Relaxed surfaces of Gd2MoO6 (C2/c)

Miller indices refer to the conventional cell with roughly a = 16.5 Å, b = 11.2 Å, c = 5.4 Å, beta = 108.3°. A slab's termination, or an adsorbate's site, needn't be the most stable one. Unless it was free, the lattice is the bulk crystal's, which may come from another functional.

A (110) slab (16 Gd, 8 Mo and 48 O atoms), relaxed in r2SCAN+rVV10:
72
Lattice="5.3989 0 0 2.5547 9.5961 0 0 0 36.8072" pbc="T T F"
O 3.436 9.559 7.776
O 2.772 1.649 8.906
Mo 1.747 0.206 9.203
O 5.16 8.269 9.528
O 5.807 4.204 10.393
O 0.366 0.468 10.457
Gd 4.223 2.284 10.554
Gd 6.632 8.276 11.32
O 3.136 0.654 11.385
O 2.05 5.98 11.819
Mo 1.182 4.363 11.944
O 2.688 3.321 12.065
O 5.535 2.558 12.429
Gd 1.429 0.715 12.841
O 2.625 8.55 12.985
O 5.309 8.173 13.113
O 5.348 4.95 13.182
Gd 3.742 6.664 13.494
Gd 4.254 2.935 14.274
O 2.776 1.311 14.533
O 2.623 4.746 14.458
O 5.454 1.083 14.849
Gd 6.624 8.917 14.854
O 2.603 7.104 15.381
O 5.407 6.427 15.477
Mo 1.417 5.313 15.714
O 5.984 3.727 15.799
Gd 1.512 1.42 16.443
O 5.158 9.006 16.657
O 3.306 3.068 16.756
Gd 3.904 7.248 17.207
O 7.758 9.155 17.342
O 2.056 5.522 17.368
O 4.754 5.127 17.991
O 5.355 2.146 18.181
Mo 4.126 3.48 18.289
Mo 6.38 9.257 18.514
O 2.597 0.995 18.622
O 5.753 7.61 18.812
O 3.052 7.215 19.435
O 2.749 3.581 19.461
Gd 6.603 5.489 19.596
O 4.646 0.073 20.047
O 5.349 3.73 20.146
Gd 1.041 1.721 20.36
O 4.523 9.009 21.004
Mo 3.691 7.424 21.089
O 5.1 6.31 21.326
O 2.505 5.633 21.423
Gd 3.883 3.82 21.949
O 2.498 2.058 21.954
O 5.177 1.829 22.27
O 2.485 7.991 22.345
Gd 3.698 0.206 22.529
Gd 6.765 6.072 23.309
O 5.159 7.787 23.621
O 5.198 4.564 23.69
O 2.483 4.187 23.819
Gd 1.124 2.426 23.962
O 2.418 0.583 24.374
O 7.819 9.415 24.738
Mo 3.927 8.374 24.859
O 3.058 6.757 24.984
O 4.817 2.487 25.419
Gd 3.875 4.461 25.484
Gd 3.729 0.857 26.25
O 2.187 2.673 26.346
O 4.7 8.533 26.41
O 5.346 4.468 27.276
Mo 0.806 2.934 27.601
O 5.18 1.491 27.898
O 1.672 3.178 29.027

A (42-1) slab (32 Gd, 16 Mo and 96 O atoms), relaxed in r2SCAN+rVV10:
144
Lattice="10.0088 0 0 -3.1169 15.1886 0 0 0 28.3318" pbc="T T F"
O 6.876 1.984 7.702
O 2.204 6.972 8.11
O 4.769 5.047 8.506
O -1.326 13.97 8.523
O 7.574 4.811 8.699
O 5.617 11.504 8.745
O -0.007 10.119 8.785
O 8.378 0.047 8.995
O 1.1 2.604 8.966
O 6.601 7.464 8.993
O 2.77 9.703 9.142
O 2.219 12.307 9.131
Mo 6.992 1.435 9.293
Mo 6.175 5.692 9.298
Gd -2.152 12.053 9.305
Gd 0.549 0.418 9.506
Gd 3.253 2.961 9.527
Gd 0.695 14.169 9.467
O 2.83 15.071 9.492
Gd -0.336 4.068 9.626
Mo 1.453 10.742 9.647
Gd -1.256 8.294 9.695
Gd 5.184 9.596 9.686
Gd 4.512 13.231 9.69
Mo 2.386 6.837 9.792
O 2.043 5.062 10.016
O 5.625 2.482 10.095
O 4.072 7.448 10.145
O 2.849 0.819 10.177
O 8.41 2.343 10.219
O 7.444 9.914 10.171
O 0.907 7.774 10.342
O -0.081 12.312 10.403
O 6.653 13.362 10.504
O 8.562 6.191 10.775
O 5.875 5.37 11.04
O 4.12 11.135 11.182
O 1.35 10.367 11.415
O 3.283 3.078 11.633
O 0.356 0.563 11.743
O -0.064 4.159 11.779
O 5.852 9.069 11.92
O 1.462 14.292 11.864
O -1.142 8.698 11.974
O 4.222 13.934 11.982
O 2.54 6.736 12.163
O 6.978 1.318 12.342
Gd 5.477 3.25 12.348
O -2.013 11.461 12.3
Mo 7.474 9.756 12.403
Gd 2.587 0.954 12.464
Mo 8.496 5.714 12.513
Gd 4.729 6.952 12.567
Gd 0.28 12.257 12.578
Gd 9.185 2.192 12.69
Gd 1.996 4.579 12.735
Gd 1.185 8.366 12.713
Gd 6.75 13.688 12.662
Mo 2.939 14.981 12.695
O 7.679 4.14 12.891
Mo 3.937 10.942 12.967
O 3.439 9.216 13.125
O 7.226 6.761 13.2
O -1.048 13.984 13.177
O -0.04 6.336 13.346
O 5.576 11.645 13.339
O 2.553 12.001 13.334
O 4.697 1.31 13.357
O 4.307 4.872 13.365
O 1.28 2.403 13.574
O 0.046 10.277 13.914
O 8.843 0.115 14.173
O 7.278 9.497 14.156
O 2.95 14.524 14.416
O 4.832 7.208 14.755
O 6.152 3.276 14.984
O 1.806 4.74 14.964
O 1.415 8.301 14.972
O 0.443 12.799 14.995
O -2.581 13.155 14.991
O 8.895 2.85 15.13
O 2.674 0.396 15.205
O 4.044 10.817 15.153
O 8.443 5.472 15.438
Mo -0.942 13.859 15.362
Gd 4.927 1.246 15.616
Gd 4.116 5.032 15.594
Gd 6.936 7.419 15.639
Mo 0.057 9.819 15.634
Gd 6.254 11.112 15.667
Gd 1.384 2.66 15.763
Mo 7.625 3.898 15.816
Gd 2.716 12.544 15.751
Gd 3.525 8.658 15.865
Mo 5.531 15.044 15.926
Gd 0.635 6.361 15.981
O -0.866 8.294 15.988
O 5.009 13.339 16.03
O 3.573 2.876 16.167
O -1.226 10.866 16.347
O 0.261 0.542 16.409
O 7.255 0.914 16.356
O 6.177 5.453 16.55
O 1.533 10.508 16.465
O 5.757 9.049 16.587
O 2.829 6.533 16.696
O 1.646 14.434 16.914
O -1.125 13.665 17.147
O 0.238 4.241 17.289
O 7.56 3.421 17.555
O 6.351 11.438 17.825
O 3.077 12.488 17.927
O 5.206 1.838 17.987
O 7.711 7.269 18.111
O 2.041 2.163 18.184
O 0.488 7.13 18.235
O 3.263 8.793 18.152
O 5.561 14.887 18.159
O 4.069 4.55 18.313
Mo 3.726 2.774 18.538
Gd 0.929 0.016 18.643
Gd 7.369 1.318 18.634
Gd -1.516 11.569 18.639
Gd 6.448 5.543 18.703
Mo 1.543 14.058 18.682
Gd 2.859 6.651 18.802
Gd 5.563 9.194 18.823
O 0.166 9.729 18.838
Gd 2.301 10.632 18.862
Mo -0.063 3.92 19.031
Mo -0.88 8.176 19.037
Gd 5.148 12.747 19.023
O 0.777 12.494 19.198
O 0.226 15.098 19.188
O 9.52 2.147 19.336
O 7.743 9.565 19.335
O 5.013 7.008 19.363
O 3.003 14.682 19.545
O 8.547 4.8 19.631
O -2.621 13.296 19.584
O 1.343 4.564 19.824
O 4.322 10.83 19.806
O 3.908 2.639 20.219
O -0.764 7.627 20.628

A (221) slab (32 Gd, 16 Mo and 96 O atoms), relaxed in r2SCAN+rVV10:
144
Lattice="9.9304 0 0 3.4562 15.115 0 0 0 28.5199" pbc="T T F"
O 8.947 13.834 7.805
O 9.639 4.032 7.858
O 1.644 6.495 8.583
O 6.901 1.476 8.812
O 7.105 4.193 8.778
O 0.625 1.687 8.853
O 12.999 13.463 8.94
O 6.648 14.453 8.933
O 11.918 9.367 8.997
O 5.953 10.836 8.956
O 4.487 3.062 9.06
O 9.314 8.123 9.101
Mo 10.017 3.581 9.438
Mo 8.554 14.063 9.445
Mo 11.065 7.866 9.533
Gd 5.162 12.824 9.538
Gd 8.859 0.363 9.557
Gd 2.721 1.432 9.566
Mo 6.226 2.907 9.572
Gd 7.865 10.068 9.694
Gd 11.601 11.964 9.743
O 1.89 3.733 9.777
Gd 3.508 5.301 9.765
Gd 7.461 6.304 9.843
Gd 4.447 9.305 9.787
O 10.369 13.936 10.009
O 6.53 8.352 10.074
O 8.019 12.494 10.243
O 3.31 7.418 10.341
O 4.834 0.573 10.411
O 9.414 5.107 10.378
O 3.563 11.248 10.404
O 8.837 2.53 10.494
O 5.55 5.324 10.472
O 10.081 10.351 10.785
O 4.672 15.051 10.884
O 10.837 7.486 11.314
O 6.313 2.762 11.406
O 2.887 2.087 11.819
O 5.487 12.69 11.769
O 8.674 0.001 11.874
O 7.806 10.252 11.895
O 3.198 5.029 12.047
O 7.542 6.591 11.994
O 4.542 9.3 12.031
O 11.673 12.499 12.043
O 10.71 3.752 12.536
O 9.257 13.951 12.522
Gd 3.045 7.604 12.601
Gd 6.569 8.489 12.65
Mo 9.971 9.945 12.565
Gd 3.832 11.319 12.623
Gd 7.5 12.356 12.635
Mo 4.917 14.698 12.629
Gd 5.01 1.173 12.65
Gd 9.515 5.875 12.684
Gd 8.695 2.293 12.819
Mo 2.538 3.52 12.834
Gd 5.893 4.95 12.752
O 11.723 9.718 12.845
Mo 11.017 14.009 12.803
O 6.659 14.714 12.984
O 7.976 4.292 13.343
O 9.237 8.49 13.326
O 4.985 6.937 13.388
O 0.82 1.027 13.461
O 4.504 3.234 13.507
O 7.043 0.857 13.576
O 9.558 11.366 13.563
O 3.975 13.493 13.616
O 1.654 6.141 13.903
O 6.01 10.887 13.993
O 11.304 13.586 14.527
O 2.273 3.217 14.617
O 6.815 8.5 14.944
O 3.409 10.979 14.905
O 9.354 6.124 15.013
O 7.756 13.106 14.957
O 8.873 2.421 15.132
O 3.108 8.33 15.059
O 4.621 0.868 15.195
O 5.883 5.066 15.178
O 10.655 9.759 15.537
Mo 1.389 5.838 15.686
Gd 5.163 7.065 15.701
Mo 6.297 10.463 15.717
O 5.591 14.754 15.676
Gd 4.343 3.483 15.837
Gd 7.965 4.407 15.768
Gd 7.289 0.868 15.871
Gd 0.883 1.753 15.919
Gd 8.848 8.185 15.87
Mo 2.467 9.774 15.891
Gd 9.814 12.116 15.885
Gd 3.551 13.154 15.897
O 3.148 5.606 15.984
O 8.057 10.522 15.999
Mo 7.343 14.527 15.955
O 9.316 0.057 16.489
O 6.316 2.767 16.526
O 10.66 4.329 16.473
O 5.642 11.974 16.477
O 5.185 9.356 16.646
O 9.509 14.22 16.625
O 10.971 7.271 16.701
O 11.827 11.783 16.751
O 7.545 6.596 17.115
O 3.021 1.873 17.206
O 2.712 9.422 17.636
O 7.233 14.121 17.736
O 8.309 4.033 18.048
O 5.021 6.828 18.027
O 4.444 4.251 18.143
O 9.024 8.785 18.109
O 3.82 13.224 18.116
O 0.617 1.939 18.18
O 9.296 11.978 18.277
O 7.328 1.005 18.446
O 6.946 10.537 18.513
Gd 9.41 0.053 18.733
Gd 6.397 3.054 18.677
O 2.038 5.624 18.743
Gd 10.351 4.057 18.755
Gd 5.713 12.51 18.777
Gd 9.449 14.404 18.826
Mo 7.632 6.451 18.949
Mo 2.793 1.492 18.987
Gd 11.137 7.926 18.954
Gd 4.999 8.995 18.963
Gd 12.152 11.648 18.982
Mo 3.841 5.776 19.082
Mo 8.76 10.409 19.075
O 4.543 1.235 19.419
O 9.371 6.295 19.46
O 5.396 15.105 19.523
O 10.667 10.019 19.588
O 4.315 11.01 19.58
O 11.361 13.637 19.564
O 6.753 5.165 19.742
O 3.302 7.671 19.667
O 6.957 7.882 19.709
O 2.283 2.862 19.937
O 4.219 5.325 20.662
O 8.368 10.638 20.716

A (241) slab (40 Gd, 20 Mo and 120 O atoms), relaxed in r2SCAN+rVV10:
180
Lattice="10.0088 0 0 2.3134 20.9369 0 0 0 29.8222" pbc="T T F"
O 8.209 18.385 7.655
O 7.003 20.83 7.84
O 10.322 11.983 7.882
O 9.333 14.558 7.854
Mo 8.021 19.804 8.717
Mo 10.36 13.41 8.788
O 2.093 13.827 8.93
Gd 8.834 16.524 8.918
O 9.561 20.853 8.914
Gd 7.596 2.042 9.981
O 6.149 13.58 9.983
O 9.424 18.357 10.005
O 9.499 3.197 10.079
O 10.417 15.598 10.055
Gd 2.594 15.756 10.118
Gd 11.303 19.623 10.142
O 3.448 20.491 10.09
O 6.95 19.332 10.16
O 8.647 6.981 10.327
O 7.484 9.602 10.305
O 4.985 16.1 10.269
O 5.41 1.579 10.434
O 9.594 12.85 10.405
O 2.604 8.156 10.507
O 2.647 17.878 10.625
O 7.658 16.061 10.752
Gd 1.006 1.572 10.934
O 10.246 9.234 10.905
Gd 4.704 18.917 10.935
O 8.807 0.728 11.006
Gd 9.966 5.169 11.015
O 2.079 5.578 10.995
Mo 6.187 14.979 11.031
O 3.111 2.385 11.141
Mo 8.64 8.567 11.14
Gd 7.576 11.882 11.052
Mo 4.525 1.163 11.926
Mo 2.217 7.517 12.015
Gd 8.455 18.537 12.024
Gd 9.736 14.806 12.139
Gd 3.395 4.34 12.17
O 4.808 9.225 12.192
O 7.619 13.868 12.152
O 2.153 15.52 12.2
O 5.469 20.885 12.156
O 7.292 2.629 12.318
Gd 10.996 11.018 12.349
O 10.656 19.358 12.296
O 5.773 4.946 12.429
O 8.787 10.765 12.395
O 5.872 0.001 12.49
O 10.505 6.895 12.505
O 3.42 11.644 12.53
O 6.185 17.71 12.536
O 5.235 14.667 12.556
O 1.1 3.602 12.657
O 3.68 6.691 12.753
O 7.979 8.09 12.808
O 8.686 4.753 12.947
O 6.153 11.587 13.014
O 11.036 13.154 12.996
O 9.618 16.915 13.018
O 0.548 1.036 13.077
O 2.049 9.007 13.089
Gd 11.883 17.622 13.057
O 3.917 18.701 13.076
Gd 8.296 0.45 13.166
O 4.618 2.414 13.228
Mo 4.682 10.57 13.281
Gd 3.14 13.878 13.326
Mo 7.047 4.088 13.354
Gd 5.805 7.33 13.375
Mo 5.332 17.348 14.1
Gd 4.202 20.611 14.232
Mo 0.644 2.913 14.263
Gd 6.843 13.858 14.314
O 3.865 16.303 14.321
O 6.097 9.246 14.449
O 3.193 4.531 14.515
O 7.117 5.92 14.542
Gd 9.378 6.533 14.538
Gd 8.223 10.168 14.499
O 10.534 10.941 14.527
O 9.013 14.664 14.459
O 9.012 2.23 14.644
O 8.067 18.819 14.578
O 6.621 16.275 14.705
O 4.142 0.205 14.865
O 6.554 3.367 14.939
O 3.819 10.265 14.884
O 4.681 12.945 14.94
O 11.954 19.842 14.885
O 2.044 2.067 14.959
O 1.879 6.934 15.119
O 7.183 0.043 15.18
O 10.441 4.39 15.246
O 7.975 12.268 15.297
Gd 10.285 13.041 15.325
Gd 9.13 16.677 15.286
O 11.391 17.29 15.282
O 5.306 18.679 15.309
O 9.495 8.546 15.364
O 2.402 13.963 15.375
O 4.635 6.906 15.503
Gd 1.656 9.351 15.51
Gd 4.297 2.599 15.592
Mo 7.856 20.296 15.561
Mo 3.168 5.861 15.723
Gd 2.694 15.879 16.449
Gd 5.36 9.331 16.498
Mo 3.817 12.64 16.543
Mo 11.461 19.122 16.47
O 3.881 20.795 16.596
O 5.638 1.236 16.747
Gd 7.899 1.823 16.657
O 4.582 4.508 16.747
O 6.451 14.203 16.735
Gd 6.625 5.587 16.767
O 8.89 6.294 16.805
O 7.472 10.055 16.827
O 2.347 11.623 16.81
O 9.822 18.456 16.877
O 10.528 15.119 17.016
O 4.819 16.519 17.07
O 7.4 19.608 17.167
O 0.313 2.271 17.334
O 2.315 5.499 17.288
O 3.264 8.542 17.269
O 5.079 11.566 17.294
O 8.003 16.314 17.319
O 9.721 12.445 17.429
O 2.726 18.263 17.395
O 7.852 3.851 17.528
Gd 7.513 12.191 17.475
O 11.216 20.58 17.505
O 6.347 7.69 17.624
O 3.692 13.985 17.632
O 3.03 2.324 17.668
Gd 8.772 8.403 17.684
O 10.888 9.342 17.672
Gd 5.104 18.87 17.654
Gd 10.053 4.673 17.8
Mo 6.282 15.692 17.809
Mo 1.66 1.11 17.898
Mo 9.868 14.642 18.684
O 5.388 20.824 18.683
O 7.388 1.544 18.817
Mo 2.312 8.231 18.793
Gd 10.932 11.327 18.772
O 6.42 17.631 18.829
Gd 8.542 18.041 18.809
Gd 5.18 0.701 18.89
Gd 3.796 4.292 18.888
O 8.262 13.975 18.919
O 0.841 7.149 19.072
O 5.852 5.331 19.199
O 5.896 15.053 19.317
O 0.776 0.693 19.39
O 8.913 10.361 19.418
O 11.025 13.607 19.519
O 9.861 16.228 19.497
O 3.514 7.11 19.555
O 5.052 2.718 19.733
Gd 7.205 3.587 19.682
O 1.549 3.878 19.664
Gd 5.905 7.453 19.706
O 9.009 20.012 19.744
Gd 8.599 0.23 19.843
O 9.083 4.853 19.819
O 8.091 7.612 19.769
O 2.35 9.629 19.841
O 8.947 2.357 20.91
Gd 9.673 6.686 20.906
O 6.405 9.382 20.893
Mo 8.147 9.8 21.035
Mo 0.478 3.406 21.106
O 8.185 11.227 21.94
O 1.496 2.38 21.984
O 9.174 8.653 21.969
O 10.298 4.825 22.169

A (42-1) slab (48 Gd, 24 Mo and 144 O atoms), relaxed in r2SCAN+rVV10 with the first 72 atoms held:
216
Lattice="10.0088 0 0 -3.1169 15.1886 0 0 0 34.5114" pbc="T T F"
O 8.77 0.095 14.257
O 2.907 14.526 14.462
O 4.83 7.2 14.714
O 1.431 8.268 14.896
O 6.129 3.292 15
O 1.838 4.725 14.951
O 0.448 12.805 15.007
O -2.585 13.156 15.012
O 4.049 10.838 15.139
O 2.672 0.399 15.238
O 8.895 2.886 15.161
O 8.479 5.49 15.436
Mo -0.946 13.854 15.388
Gd 6.956 7.425 15.516
Gd 4.119 5.089 15.617
Mo 0.043 9.824 15.597
Gd 6.281 11.107 15.62
Gd 4.935 1.251 15.653
Gd 1.366 2.658 15.802
Mo 7.604 3.941 15.824
Gd 3.528 8.676 15.805
Gd 2.712 12.514 15.768
Gd 0.691 6.34 15.906
O -0.832 8.275 15.985
Mo 5.476 15.099 16.034
O 4.975 13.366 16.183
O 3.598 2.927 16.283
O -1.248 10.879 16.261
O 0.223 0.609 16.41
O 7.199 0.96 16.415
O 1.518 10.473 16.421
O 6.216 5.497 16.525
O 5.809 9.04 16.47
O 2.817 6.565 16.708
O 1.623 14.427 16.959
O -1.123 13.67 17.164
O 0.296 4.248 17.347
O 7.558 3.491 17.552
O 6.364 11.353 17.803
O 3.372 8.878 18.041
O 2.965 12.421 17.986
O 5.099 1.769 18.096
O 2.066 2.12 18.102
O 7.663 7.445 18.09
O 5.583 14.991 18.229
O 4.206 4.552 18.328
O 0.421 7.039 18.251
Mo 3.705 2.819 18.477
O 0.004 9.643 18.526
Gd -1.519 11.578 18.606
Gd 0.923 0.071 18.71
Gd 6.469 5.404 18.743
Gd 5.653 9.242 18.706
Mo 1.577 13.977 18.687
Gd 7.363 1.479 18.858
Gd 2.9 6.811 18.892
Mo -0.87 8.094 18.914
Gd 5.062 12.829 18.895
Gd 2.225 10.493 18.995
Mo 0.119 4.064 19.124
O 0.702 12.428 19.075
O -0.382 2.33 19.273
O 5.132 7.08 19.372
O 0.286 15.032 19.35
O 1.758 4.762 19.499
O 8.733 5.113 19.505
O 3.053 14.626 19.511
O 7.75 9.65 19.615
O -2.666 13.193 19.56
O 4.352 10.718 19.798
O 6.274 3.392 20.049
O 3.528 2.635 20.254
O 6.86 1.982 7.713
O 2.215 6.933 8.083
O 4.765 5.021 8.499
O -1.344 13.969 8.551
O 7.573 4.777 8.689
O -0.003 10.121 8.78
O 5.617 11.517 8.763
O 8.369 0.046 8.998
O 1.095 2.584 8.977
O 6.608 7.43 8.97
O 2.776 9.709 9.117
O 2.217 12.314 9.117
Mo 6.982 1.43 9.303
Mo 6.177 5.664 9.284
Gd -2.161 12.063 9.359
Gd 0.532 0.411 9.544
Gd 3.25 2.941 9.538
Gd 0.687 14.173 9.474
O 2.823 15.064 9.505
Gd -0.344 4.042 9.633
Mo 1.46 10.747 9.633
Gd -1.247 8.273 9.651
Gd 5.173 9.598 9.666
Gd 4.504 13.237 9.707
Mo 2.392 6.813 9.766
O 2.041 5.039 10.011
O 5.616 2.471 10.113
O 4.073 7.438 10.116
O 7.443 9.884 10.13
O 2.835 0.809 10.206
O 8.396 2.33 10.237
O 0.917 7.761 10.3
O -0.068 12.317 10.409
O 6.635 13.383 10.54
O 8.581 6.165 10.75
O 5.877 5.354 11.03
O 4.114 11.147 11.169
O 1.367 10.372 11.399
O 3.283 3.066 11.645
O 0.336 0.573 11.788
O -0.073 4.143 11.795
O -1.126 8.686 11.919
O 5.852 9.066 11.888
O 1.456 14.315 11.892
O 4.205 13.934 12.018
O 2.546 6.724 12.131
O -2.02 11.455 12.24
Mo 7.486 9.745 12.342
O 6.963 1.319 12.383
Gd 5.471 3.247 12.372
Gd 2.583 0.948 12.496
Mo 8.516 5.694 12.491
Gd 4.729 6.936 12.529
Gd 0.275 12.263 12.585
Gd 2.007 4.569 12.727
Gd 1.195 8.367 12.671
Gd 6.727 13.716 12.708
Mo 2.931 14.982 12.738
Gd 9.174 2.19 12.755
O 7.674 4.141 12.903
Mo 3.933 10.96 12.954
O 3.451 9.231 13.107
O 7.239 6.759 13.155
O -1.058 13.979 13.19
O -0.026 6.326 13.327
O 5.574 11.658 13.324
O 2.544 12.01 13.338
O 4.682 1.328 13.413
O 4.302 4.873 13.372
O 1.281 2.401 13.607
O 0.057 10.266 13.87
O 7.311 9.494 14.098
O 1.87 8.425 20.413
O -0.885 7.652 20.641
O 1.008 0.328 20.904
O 7.617 1.402 21.099
O 4.88 13.045 21.139
O 6.637 5.907 21.174
O 3.607 6.259 21.187
O -0.802 11.592 21.185
O 0.231 3.939 21.321
O 5.73 8.687 21.405
O 1.943 11.159 21.356
Mo 5.248 6.958 21.558
O 1.507 13.777 21.608
Gd 3.124 0.54 21.756
Mo 6.25 2.936 21.773
Gd 2.454 4.202 21.803
Gd 7.986 9.551 21.84
Gd 7.174 13.349 21.785
Gd -1.103 5.654 21.927
Gd -0.294 1.782 22.016
Gd 4.452 10.982 21.982
Mo 0.665 12.224 22.021
O 5.335 1.41 22.129
Gd 3.71 14.671 22.139
Mo 1.695 8.173 22.169
O 1.192 6.463 22.27
O 6.635 11.194 22.38
O 4.976 3.983 22.494
O 7.725 3.603 22.619
O 3.329 8.852 22.624
O 0.298 9.232 22.592
O 1.953 2.156 22.723
O -0.754 13.775 22.716
O 5.899 14.852 22.866
O 7.814 7.545 23.112
O 5.067 6.771 23.342
O 3.304 12.564 23.481
O 0.6 11.753 23.761
O 2.546 4.535 23.971
O -0.759 5.6 24.103
O -1.745 10.157 24.211
O 3.902 0.4 24.275
O 9.463 1.921 24.306
O 6.682 0.259 24.398
O 1.738 8.033 24.38
O 5.108 10.481 24.395
O 7.14 12.879 24.5
Mo 6.789 11.105 24.745
Gd 4.677 4.681 24.804
Gd 4.007 8.321 24.845
Mo 7.721 7.171 24.878
Gd 0.419 9.645 24.86
Gd -0.484 13.876 24.878
Gd 1.757 2.318 24.968
O 6.358 2.854 25.007
Gd 8.494 3.745 25.037
Gd 5.931 14.977 24.973
Mo 5.316 1.3 25.209
Gd 1.333 5.854 25.153
Mo 3.005 12.254 25.227
O 6.964 5.604 25.395
O 6.405 8.21 25.394
O 1.194 0.145 25.534
O 3.929 2.684 25.513
O 2.573 10.487 25.541
O 3.564 6.401 25.748
O -0.826 7.797 25.732
O 1.608 13.14 25.822
O 0.516 3.949 25.961
O 4.416 12.897 26.012
O 6.966 10.985 26.428
O 5.438 0.747 26.799
